Relaxed surfaces of ZnTiO3 (R3c)

Miller indices refer to the conventional cell with roughly a = 5.1 Å, c = 13.7 Å. A slab's termination, or an adsorbate's site, needn't be the most stable one. Unless it was free, the lattice is the bulk crystal's, which may come from another functional.

A (01-15) slab (30 O, 10 Ti and 10 Zn atoms), relaxed in r2SCAN+U with the first 18 atoms held:
50
Lattice="5.0884 0 0 2.5442 8.6553 0 0 0 26.0951" pbc="T T F"
Zn 5.088 1.057 11.137
Ti 2.544 6.397 11.373
O 6.648 7.984 11.412
O 5.744 3.115 11.75
O 4.185 7.02 12.013
Zn 2.544 3.515 12.303
Ti 2.544 0.2 12.538
O 3.529 1.787 12.578
O 1.888 5.573 12.916
O 0.903 0.823 13.179
Zn 5.088 5.973 13.468
Ti 5.088 2.658 13.704
O 4.103 4.245 13.744
O 5.744 8.031 14.082
O 1.641 3.281 14.345
Zn 2.544 8.431 14.634
Ti 2.544 5.116 14.87
O 3.529 6.703 14.91
O 2.599 6.233 6.978
O 1.006 0.625 7.698
Zn 5.392 2.404 7.883
Zn 2.917 4.638 7.885
Ti 2.615 7.672 7.999
O 2.16 2.922 8.329
O 4.74 4.146 8.297
O 5.976 8.245 8.457
Ti 2.665 1.263 8.998
O 3.279 6.962 9.53
O 4.293 1.979 9.63
Zn 5.155 7.208 9.999
Ti 4.998 4.048 10.207
O 6.089 5.529 10.296
O 1.907 0.744 10.568
O 3.443 4.583 10.9
O 4.452 1.853 15.239
Zn 2.559 1.982 15.48
O 6.017 5.701 15.501
Ti 5.102 7.54 16.107
O 1.56 0.51 16.22
O 3.199 4.204 16.425
O 6.703 8.257 16.603
Zn 5.069 4.679 16.921
Ti 5.046 1.063 17.483
O 5.957 3.056 17.534
O 4.666 6.523 17.55
O 3.566 2.051 18.142
Ti 2.547 3.555 18.081
Zn 3.107 6.836 18.684
O 0.437 0.05 18.81
O 2.643 5.058 19.031

A (11-20) slab (30 O, 10 Ti and 10 Zn atoms), relaxed in r2SCAN+U:
50
Lattice="5.4409 0 0 0.6823 7.4182 0 0 0 26.8469" pbc="T T F"
O 1.277 1.113 7.394
O 3.776 5.612 7.547
O 5.045 3.392 7.767
Zn 3.041 7.229 8.202
Zn 3.074 3.733 8.319
Ti 5.376 1.657 8.373
Ti 5.309 5.258 8.506
O 5.588 7.103 8.864
O 3.352 1.907 9.163
O 1.65 4.691 9.237
O 0.692 1.943 10.034
O 4.393 4.731 10.038
O 2.784 7.08 10.219
Ti 2.58 1.602 10.791
Zn 6.09 7.386 10.804
Zn 0.394 3.674 10.941
Ti 2.788 5.344 10.928
O 2.47 3.366 11.509
O 4.022 0.971 11.829
O 0.992 5.642 11.776
O 1.285 0.983 12.458
O 3.689 5.637 12.537
O 5.167 3.366 12.792
Ti 5.259 1.587 13.377
Zn 3.051 3.687 13.412
Zn 3.392 7.396 13.435
Ti 5.6 5.296 13.47
O 5.508 7.076 14.054
O 3.348 1.928 14.31
O 1.626 4.692 14.389
O 4.364 4.68 15.017
O 0.651 1.933 15.071
O 2.811 7.075 15.338
Ti 2.447 1.635 15.919
Zn 0.735 7.383 15.905
Zn 5.749 3.677 16.043
Ti 2.921 5.311 16.055
O 2.443 3.371 16.627
O 4.051 1.022 16.809
O 1.033 5.652 16.813
O 1.308 0.982 17.61
O 3.693 5.616 17.684
O 5.246 3.394 17.982
Ti 4.968 1.549 18.341
Zn 2.733 0.024 18.528
Ti 5.717 5.366 18.474
Zn 2.7 3.52 18.645
O 5.387 7.101 19.08
O 3.435 1.903 19.3
O 1.618 4.823 19.453

A (10-14) slab (48 O, 16 Ti and 16 Zn atoms), relaxed in r2SCAN+U with the first 36 atoms held:
80
Lattice="9.0215 0 0 3.2815 8.4035 0 0 0 25.5361" pbc="T T F"
O 1.126 1.863 10.757
O 5.22 2.472 10.757
O 7.277 6.064 10.757
O 11.372 6.674 10.757
Zn 3.061 2.091 11.241
Zn 6.137 4.192 11.241
Zn 9.212 6.292 11.241
Zn 12.288 8.393 11.241
Ti 5.826 0.898 11.563
Ti 8.902 2.999 11.563
Ti 2.956 5.1 11.563
Ti 6.032 7.201 11.563
O 3.811 0.316 11.806
O 7.627 1.334 11.806
O 9.963 4.518 11.806
O 4.757 5.536 11.806
O 3.21 3.385 12.768
O 7.397 3.859 12.768
O 9.361 7.587 12.768
O 4.527 8.061 12.768
O 5.431 1.722 13.466
O 9.525 2.331 13.466
O 2.561 5.924 13.466
O 6.655 6.533 13.466
Zn 7.366 1.95 13.95
Zn 10.442 4.051 13.95
Zn 4.496 6.152 13.95
Zn 7.572 8.253 13.95
Ti 1.11 0.758 14.272
Ti 4.185 2.859 14.272
Ti 7.261 4.96 14.272
Ti 10.337 7.061 14.272
O 8.116 0.176 14.515
O 2.91 1.194 14.515
O 5.246 4.378 14.515
O 9.062 5.395 14.515
O 7.718 4.008 7.43
O 3.555 3.708 7.468
O 5.701 1.734 8.049
O 9.954 2.569 8.036
O 3.268 6.457 8.101
O 7.013 6.848 8.073
Zn 1.9 4.277 8.217
Zn 7.588 2.261 8.305
Zn 4.626 0.094 8.611
Zn 5.121 6.363 8.576
Ti 4.567 3.063 8.708
Ti 7.665 5.168 8.676
O 9.663 5.74 8.721
O 8.455 0.532 8.919
Ti 1.373 1.216 8.992
Ti 10.963 7.163 8.956
O 3.224 1.422 9.087
O 5.719 4.59 9.134
O 8.015 3.53 10.103
O 3.055 4.007 10.144
O 4.995 7.729 10.103
O 9.25 8.138 10.104
O 4.786 7.446 15.449
O 7.523 3.282 15.494
O 2.582 3.663 15.485
O 8.805 8.029 15.47
O 10.975 6.406 16.231
O 0.821 1.647 16.264
O 4.779 2.294 16.344
Zn 2.788 1.815 16.498
Zn 5.174 4.139 16.802
Ti 8.433 2.561 16.85
Ti 2.072 4.74 16.889
Ti 5.377 0.477 17.008
O 6.411 5.636 17.123
Ti 5.38 7.298 17.142
O 3.446 0.203 17.407
O 7.208 1.275 17.471
O 9.289 4.16 17.562
Zn 8.292 5.862 17.558
Zn 11.235 7.798 17.619
O 3.533 4.549 17.814
O 9.184 7.447 18.099
O 4.003 7.577 18.182

A (11-26) slab (36 O, 12 Ti and 12 Zn atoms), relaxed in r2SCAN+U with the first 20 atoms held:
60
Lattice="7.4495 0 0 -3.4756 8.0991 0 0 0 24.0345" pbc="T T F"
O 5.307 0.73 10.754
Zn 0.729 5.108 10.821
Zn 4.454 5.108 10.821
O 4.073 3.14 10.92
O 2.727 6.121 10.974
O 0.348 1.903 11.358
Ti 2.34 2.603 11.368
Ti 6.065 2.603 11.368
O -1.893 6.973 11.413
O -0.997 4.419 11.579
Zn 0.729 0.313 12.523
Zn 4.454 0.313 12.523
O 1.832 4.034 12.456
O 0.598 6.443 12.622
O 2.727 1.326 12.676
O 5.556 2.178 13.115
O 4.322 5.207 13.06
Ti -1.135 5.907 13.07
Ti 2.59 5.907 13.07
O 2.977 7.722 13.281
O 1.788 2.291 7.414
O 0.085 4.582 7.382
O 4.22 3.409 7.54
Zn 0.449 6.573 7.496
O 2.571 5.786 7.602
Zn 4.274 6.588 7.626
O -1.385 7.32 7.62
Ti 1.89 4.041 7.903
O 4.856 0.163 7.997
Zn 3.565 1.569 7.992
Ti -1.617 3.965 8.155
Zn 0.602 1.687 8.913
O -2.153 5.409 9.116
O 4.007 7.906 9.155
O -1.035 2.725 9.294
Ti -1.37 7.402 9.607
Ti 2.186 7.56 9.602
O 1.655 3.764 9.688
O 0.343 6.628 9.689
O 2.433 1.102 9.814
Zn 0.505 3.255 13.591
Zn 4.655 3.503 14.13
O -1.537 7.227 14.242
O 0.577 1.529 14.345
O -0.682 4.558 14.412
O 4.334 0.396 14.817
Ti 2.435 1.038 14.903
O 1.996 5.602 14.9
Ti 6.239 0.918 14.997
O 2.996 2.95 15.007
Zn 0.584 6.825 15.668
O 5.85 2.589 15.878
Ti 2.633 4.347 16.097
O 3.276 7.86 16.175
Ti -0.768 4.206 16.308
Zn -2.49 6.93 16.371
O 2.076 0.579 16.49
O 4.264 4.928 16.57
O -0.763 6.008 16.723
O 0.939 3.905 16.834
